Relaxed surfaces of HgSnAs2 (I-42d)

Miller indices refer to the conventional cell with roughly a = 6.2 Å, c = 12.2 Å. A slab's termination, or an adsorbate's site, needn't be the most stable one. Unless it was free, the lattice is the bulk crystal's, which may come from another functional.

A (314) slab (44 As, 22 Hg and 22 Sn atoms), relaxed in r2SCAN+rVV10 with the first 20 atoms held:
88
Lattice="7.3972 0 0 -2.3332 18.68 0 0 0 33.7996" pbc="T T F"
Hg 2.333 5.383 15.276
As 1.124 7.733 15.271
Sn 4.865 14.723 15.276
As 3.642 17.044 15.28
As 2.29 0.376 16.076
Hg 6.032 7.389 16.089
As 4.809 9.731 16.102
Sn 1.167 16.729 16.089
Hg 7.198 0.054 16.902
As 5.989 2.403 16.898
Sn 2.333 9.394 16.902
As 1.11 11.715 16.906
Hg 3.5 2.059 17.715
As 2.277 4.401 17.728
Sn -1.365 11.399 17.715
As 4.822 13.727 17.702
Sn -0.199 4.064 18.528
As 5.975 6.385 18.533
Hg 2.333 13.404 18.528
As 1.124 15.754 18.524
As 1.989 14.542 7.919
As -2.163 17.447 7.913
Hg -0.36 15.627 8.246
As 3.896 0.576 8.609
Sn 2.858 16.911 9.057
As 0.043 2.674 9.282
As -0.936 9.667 9.346
Sn 1.397 0.451 9.549
As 2.256 12.724 9.687
Hg 4.069 10.682 9.763
As 3.736 5.07 9.989
Hg 4.842 2.671 10.097
As -1.406 14.095 10.326
Sn -0.121 11.835 10.699
As -0.409 7.698 10.777
Hg 1.547 3.986 10.858
Sn 3.654 14.058 11.522
As 2.567 16.399 11.6
Sn 4.681 6.683 11.828
Hg 0.004 15.742 11.788
As 3.336 8.988 11.859
As -1.041 18.242 12.06
As 4.852 1.813 12.758
Sn 0.925 8.776 12.852
Hg 3.916 18.32 12.925
As -0.077 11.145 13.189
As 1.159 3.719 13.547
Hg 4.791 10.351 13.51
Sn 2.401 1.363 13.625
As 3.735 12.869 13.821
Sn 6.056 3.449 14.419
As 4.829 5.794 14.359
As -0.101 15.161 14.436
Hg 1.27 12.985 14.603
Sn 3.499 6.091 19.323
As 2.303 8.431 19.335
Hg -1.374 15.364 19.386
As 4.869 17.77 19.369
Hg -0.204 8.125 20.079
As 3.472 0.992 20.15
As 5.976 10.45 20.165
Sn 2.404 17.348 20.178
Hg 3.42 10.305 20.858
Sn 1.008 0.737 21.037
As -0.211 3.089 20.98
As 2.302 12.642 21.05
Hg 4.665 2.758 21.67
As 3.429 5.092 21.755
Sn -0.119 12.052 21.829
As -1.618 14.225 21.774
Hg 0.817 5.109 22.347
As -0.271 7.409 22.645
As 2.401 16.372 22.627
Hg -0.168 16.057 22.79
Sn 3.464 13.892 23.141
As 3.126 9.009 23.242
Sn 4.653 6.855 23.26
As -1.359 18.381 23.451
Hg 3.446 18.552 23.737
Hg 5.068 10.352 24.124
As 4.27 1.909 24.255
As -0.019 11.3 24.368
As 0.638 3.479 24.658
Sn 0.881 8.717 24.755
Sn 1.933 1.203 25.474
Hg 2.368 5.088 25.524
Sn 5.641 3.677 25.572
As 4.667 6.106 25.839
